Relaxed structures from a DFT study of Re on Ni's site in Ni (Fm-3m)

They can include metastable forms and reference structures, such as a clean host or a free molecule. Learned potentials proposed many of the starting structures, and made any amorphous part.

A periodic cell (Ni107Re, net moment 70.4 μB), relaxed in RPBE:
108
Lattice="0 -10.6589 0 -10.6589 0 0 0 0 -10.6589" pbc="T T T"
Ni -7.092 -8.883 -8.887
Ni -3.574 -8.882 -8.887
Re -0.005 -8.884 -8.888
Ni -8.881 -7.099 -8.888
Ni -5.333 -7.102 -8.888
Ni -1.787 -7.099 -8.887
Ni -7.096 -5.315 -8.887
Ni -3.572 -5.315 -8.888
Ni -0.004 -5.311 -8.888
Ni -8.882 -3.553 -8.888
Ni -5.334 -3.553 -8.889
Ni -1.786 -3.553 -8.888
Ni -7.095 -1.791 -8.889
Ni -3.572 -1.792 -8.888
Ni -0.004 -1.795 -8.888
Ni -8.88 -0.008 -8.888
Ni -5.332 -0.005 -8.888
Ni -1.787 -0.009 -8.887
Ni -8.88 -8.884 -7.106
Ni -5.332 -8.882 -7.108
Ni -1.788 -8.884 -7.104
Ni -7.106 -7.103 -7.11
Ni -3.56 -7.104 -7.109
Ni -0.005 -7.099 -7.105
Ni -8.884 -5.326 -7.109
Ni -5.334 -5.329 -7.109
Ni -1.783 -5.327 -7.109
Ni -7.11 -3.553 -7.109
Ni -3.558 -3.553 -7.109
Ni -0.004 -3.553 -7.107
Ni -8.884 -1.78 -7.109
Ni -5.333 -1.777 -7.109
Ni -1.784 -1.78 -7.11
Ni -7.107 -0.003 -7.108
Ni -3.559 -0.003 -7.109
Ni -0.004 -0.008 -7.106
Ni -7.095 -8.883 -5.32
Ni -3.571 -8.883 -5.321
Ni -0.004 -8.883 -5.317
Ni -8.884 -7.103 -5.332
Ni -5.334 -7.103 -5.335
Ni -1.784 -7.103 -5.332
Ni -7.108 -5.328 -5.334
Ni -3.559 -5.327 -5.333
Ni -0.004 -5.315 -5.321
Ni -8.883 -3.552 -5.335
Ni -5.334 -3.553 -5.334
Ni -1.784 -3.553 -5.334
Ni -7.108 -1.778 -5.334
Ni -3.56 -1.779 -5.333
Ni -0.003 -1.792 -5.32
Ni -8.883 -0.003 -5.332
Ni -5.333 -0.003 -5.335
Ni -1.784 -0.003 -5.331
Ni -8.882 -8.882 -3.559
Ni -5.333 -8.882 -3.559
Ni -1.785 -8.882 -3.559
Ni -7.11 -7.103 -3.559
Ni -3.558 -7.103 -3.559
Ni -0.003 -7.101 -3.559
Ni -8.883 -5.329 -3.559
Ni -5.334 -5.328 -3.559
Ni -1.784 -5.329 -3.559
Ni -7.109 -3.553 -3.559
Ni -3.559 -3.553 -3.559
Ni -0.004 -3.553 -3.559
Ni -8.883 -1.777 -3.558
Ni -5.334 -1.778 -3.559
Ni -1.784 -1.777 -3.558
Ni -7.109 -0.003 -3.559
Ni -3.557 -0.003 -3.559
Ni -0.004 -0.005 -3.558
Ni -7.095 -8.882 -1.797
Ni -3.571 -8.882 -1.797
Ni -0.004 -8.882 -1.8
Ni -8.883 -7.104 -1.784
Ni -5.333 -7.103 -1.782
Ni -1.783 -7.103 -1.785
Ni -7.108 -5.329 -1.784
Ni -3.559 -5.328 -1.784
Ni -0.004 -5.315 -1.797
Ni -8.883 -3.554 -1.783
Ni -5.334 -3.553 -1.784
Ni -1.784 -3.553 -1.783
Ni -7.108 -1.778 -1.785
Ni -3.559 -1.778 -1.784
Ni -0.004 -1.791 -1.797
Ni -8.883 -0.003 -1.785
Ni -5.333 -0.003 -1.783
Ni -1.783 -0.003 -1.785
Ni -8.88 -8.882 -0.012
Ni -5.333 -8.882 -0.01
Ni -1.787 -8.882 -0.014
Ni -7.108 -7.104 -0.009
Ni -3.56 -7.103 -0.009
Ni -0.003 -7.1 -0.013
Ni -8.883 -5.327 -0.008
Ni -5.334 -5.33 -0.009
Ni -1.784 -5.326 -0.009
Ni -7.109 -3.554 -0.009
Ni -3.558 -3.554 -0.009
Ni -0.004 -3.554 -0.011
Ni -8.884 -1.779 -0.009
Ni -5.333 -1.777 -0.009
Ni -1.784 -1.78 -0.01
Ni -7.107 -0.003 -0.009
Ni -3.56 -0.003 -0.009
Ni -0.004 -0.008 -0.013

A periodic cell (Ni107Re, net moment 68.5 μB), relaxed in RPBE:
108
Lattice="0 -10.6589 0 -10.6589 0 0 0 0 -10.6589" pbc="T T T"
Ni -7.088 -8.882 -8.882
Ni -3.571 -8.882 -8.882
Re 0 -8.882 -8.882
Ni -8.875 -7.099 -8.882
Ni -5.329 -7.102 -8.882
Ni -1.783 -7.099 -8.882
Ni -7.092 -5.315 -8.882
Ni -3.567 -5.315 -8.882
Ni 0 -5.311 -8.882
Ni -8.878 -3.553 -8.882
Ni -5.329 -3.553 -8.882
Ni -1.781 -3.553 -8.882
Ni -7.092 -1.791 -8.882
Ni -3.567 -1.791 -8.882
Ni 0 -1.795 -8.882
Ni -8.875 -0.007 -8.882
Ni -5.329 -0.004 -8.882
Ni -1.783 -0.007 -8.882
Ni -8.875 -8.882 -7.099
Ni -5.329 -8.882 -7.102
Ni -1.783 -8.882 -7.099
Ni -7.103 -7.103 -7.103
Ni -3.556 -7.103 -7.103
Ni 0 -7.099 -7.099
Ni -8.88 -5.326 -7.103
Ni -5.329 -5.329 -7.103
Ni -1.779 -5.326 -7.103
Ni -7.105 -3.553 -7.103
Ni -3.554 -3.553 -7.103
Ni 0 -3.553 -7.102
Ni -8.88 -1.78 -7.103
Ni -5.329 -1.777 -7.103
Ni -1.779 -1.78 -7.103
Ni -7.103 -0.003 -7.103
Ni -3.556 -0.003 -7.103
Ni 0 -0.007 -7.099
Ni -7.092 -8.882 -5.315
Ni -3.567 -8.882 -5.315
Ni 0 -8.882 -5.311
Ni -8.88 -7.103 -5.326
Ni -5.329 -7.103 -5.329
Ni -1.779 -7.103 -5.326
Ni -7.104 -5.328 -5.328
Ni -3.555 -5.328 -5.328
Ni 0 -5.315 -5.315
Ni -8.88 -3.553 -5.329
Ni -5.329 -3.553 -5.328
Ni -1.779 -3.553 -5.329
Ni -7.104 -1.778 -5.328
Ni -3.555 -1.778 -5.328
Ni 0 -1.791 -5.315
Ni -8.88 -0.003 -5.326
Ni -5.329 -0.003 -5.329
Ni -1.779 -0.003 -5.326
Ni -8.878 -8.882 -3.553
Ni -5.329 -8.882 -3.553
Ni -1.781 -8.882 -3.553
Ni -7.105 -7.103 -3.553
Ni -3.554 -7.103 -3.553
Ni 0 -7.102 -3.553
Ni -8.88 -5.329 -3.553
Ni -5.329 -5.328 -3.553
Ni -1.779 -5.329 -3.553
Ni -7.104 -3.553 -3.553
Ni -3.554 -3.553 -3.553
Ni 0 -3.553 -3.553
Ni -8.88 -1.777 -3.553
Ni -5.329 -1.778 -3.553
Ni -1.779 -1.777 -3.553
Ni -7.105 -0.003 -3.553
Ni -3.554 -0.003 -3.553
Ni 0 -0.004 -3.553
Ni -7.092 -8.882 -1.791
Ni -3.567 -8.882 -1.791
Ni 0 -8.882 -1.795
Ni -8.88 -7.103 -1.78
Ni -5.329 -7.103 -1.777
Ni -1.779 -7.103 -1.78
Ni -7.104 -5.328 -1.778
Ni -3.555 -5.328 -1.778
Ni 0 -5.315 -1.791
Ni -8.88 -3.553 -1.777
Ni -5.329 -3.553 -1.778
Ni -1.779 -3.553 -1.777
Ni -7.104 -1.778 -1.778
Ni -3.555 -1.778 -1.778
Ni 0 -1.791 -1.791
Ni -8.88 -0.003 -1.78
Ni -5.329 -0.003 -1.777
Ni -1.779 -0.003 -1.78
Ni -8.875 -8.882 -0.007
Ni -5.329 -8.882 -0.004
Ni -1.783 -8.882 -0.007
Ni -7.103 -7.103 -0.003
Ni -3.556 -7.103 -0.003
Ni 0 -7.099 -0.007
Ni -8.88 -5.326 -0.003
Ni -5.329 -5.329 -0.003
Ni -1.779 -5.326 -0.003
Ni -7.105 -3.553 -0.003
Ni -3.554 -3.553 -0.003
Ni 0 -3.553 -0.004
Ni -8.88 -1.78 -0.003
Ni -5.329 -1.777 -0.003
Ni -1.779 -1.78 -0.003
Ni -7.103 -0.003 -0.003
Ni -3.556 -0.003 -0.003
Ni 0 -0.007 -0.007
